Relaxed structures: Fddd Sc2S3(001) on Fd-3m Si(110)

1 cell of Sc2S3(001) on 2 of Si(110), with [1-10] along [1-1-2]; the film is strained by +4.6% and +4.0% in the plane and −1.8% along its normal. The learned potential PET-MAD placed the film on the substrate, for up to three pairs of terminations. DFT then relaxed up to 6 Å on each side of the interface, with the rest of the substrate held and the rest of the film rigid, and the same atoms of each slab alone.

The interface (4 H, 24 S, 16 Sc and 48 Si atoms), relaxed in r2SCAN+rVV10:
92
Lattice="3.8403 5.431 0 -3.8403 5.431 0 0 0 57.6" pbc="T T F"
H 0.008 2.223 6.773
H -1.909 4.58 6.773
H 1.932 4.58 6.773
H 0.008 7.654 6.773
Si 0.008 1.355 7.989
Si -1.913 5.451 7.988
Si 1.927 5.451 7.988
Si 0.008 6.786 7.989
Si 0.006 2.723 9.889
Si -1.913 4.077 9.887
Si 1.927 4.077 9.887
Si 0.006 8.154 9.889
Si 0.004 1.359 11.801
Si -1.918 5.435 11.803
Si 1.922 5.435 11.803
Si 0.004 6.79 11.801
Si 0 2.716 13.716
Si -1.92 4.073 13.716
Si 1.92 4.073 13.716
Si 0 8.146 13.716
Si 0 1.358 15.636
Si -1.92 5.431 15.636
Si 1.92 5.431 15.636
Si 0 6.789 15.636
Si 0 2.716 17.556
Si -1.92 4.073 17.556
Si 1.92 4.073 17.556
Si 0 8.146 17.556
Si 0 1.358 19.476
Si -1.92 5.431 19.476
Si 1.92 5.431 19.476
Si 0 6.789 19.476
Si 0 2.716 21.397
Si -1.92 4.073 21.397
Si 1.92 4.073 21.397
Si 0 8.146 21.397
Si 0 1.358 23.317
Si -1.92 5.431 23.317
Si 1.92 5.431 23.317
Si 0 6.789 23.317
Si 0.009 2.719 25.232
Si 1.921 4.084 25.244
Si -0.01 8.146 25.23
Si -1.922 4.062 25.255
Si 1.923 5.52 27.124
Si 0.033 1.382 27.158
Si -1.926 5.402 27.205
Si -0.036 6.801 27.151
Si 1.925 4.01 28.894
Si 0.027 2.61 29.144
Si -1.93 3.909 29.055
Si -0.03 8.014 29.14
S 1.932 4.84 31.031
S -1.965 4.977 31.034
Sc -1.919 7.557 31.075
Sc -0.006 4.768 32.749
S 0.077 2.093 32.86
S -0.096 7.609 32.863
Sc -0.027 10.236 32.858
S 1.827 4.741 34.507
S -1.853 4.949 34.504
Sc -1.929 7.55 34.613
Sc -0.013 4.844 36.409
S 0.075 2.233 36.477
S -0.105 7.459 36.476
Sc 1.905 7.561 38.133
S -1.825 4.843 38.215
S 1.799 4.846 38.215
Sc -1.936 7.56 38.295
S -0.111 2.236 39.953
Sc -0.013 4.848 40.02
S 0.078 7.459 39.954
Sc 1.907 7.561 41.827
S -1.84 4.742 41.895
S 1.809 4.952 41.895
Sc -0.015 10.274 43.549
S -0.119 2.13 43.631
S 0.094 7.559 43.634
Sc -0.015 4.845 43.716
S -2.027 4.742 45.37
S 1.995 4.947 45.372
Sc 1.908 7.559 45.437
Sc -0.015 10.275 47.173
S -0.098 2.006 47.309
S 0.069 7.687 47.308
S 1.953 4.816 49.002
S -1.986 4.871 49.002
Sc -1.936 7.562 49.092
Sc 1.901 7.562 49.147
Sc -0.016 10.277 50.556
S 0.006 1.874 50.81
S -0.041 7.814 50.813

The strained slab of Fddd Sc2S3(001) alone (24 S and 16 Sc atoms), relaxed in r2SCAN+rVV10:
40
Lattice="3.8403 5.431 0 -3.8403 5.431 0 0 0 33.6" pbc="T T F"
S 1.932 4.596 6.919
S -1.958 5.095 6.92
Sc -1.933 7.561 7.164
Sc -0.013 4.846 8.578
Sc -0.012 10.277 8.639
S 0.042 2.103 8.725
S -0.068 7.586 8.725
S 1.823 4.726 10.421
S -1.849 4.966 10.421
Sc -1.933 7.561 10.561
Sc -0.011 4.846 12.285
S 0.077 2.235 12.353
S -0.103 7.461 12.352
Sc 1.907 7.563 14.01
S -1.823 4.845 14.091
S 1.801 4.848 14.091
Sc -1.934 7.562 14.171
S -0.109 2.237 15.829
S 0.079 7.461 15.83
Sc -0.012 4.85 15.896
Sc 1.908 7.563 17.703
S -1.838 4.744 17.771
S 1.811 4.954 17.771
Sc -0.013 10.276 19.425
S -0.117 2.132 19.507
S 0.096 7.56 19.51
Sc -0.013 4.847 19.592
S -2.025 4.744 21.246
S 1.997 4.949 21.248
Sc 1.91 7.561 21.312
Sc -0.013 10.277 23.049
S -0.097 2.008 23.185
S 0.07 7.689 23.184
S 1.955 4.817 24.878
S -1.984 4.873 24.878
Sc -1.934 7.564 24.968
Sc 1.903 7.564 25.023
Sc -0.015 10.278 26.432
S 0.008 1.876 26.686
S -0.039 7.816 26.689
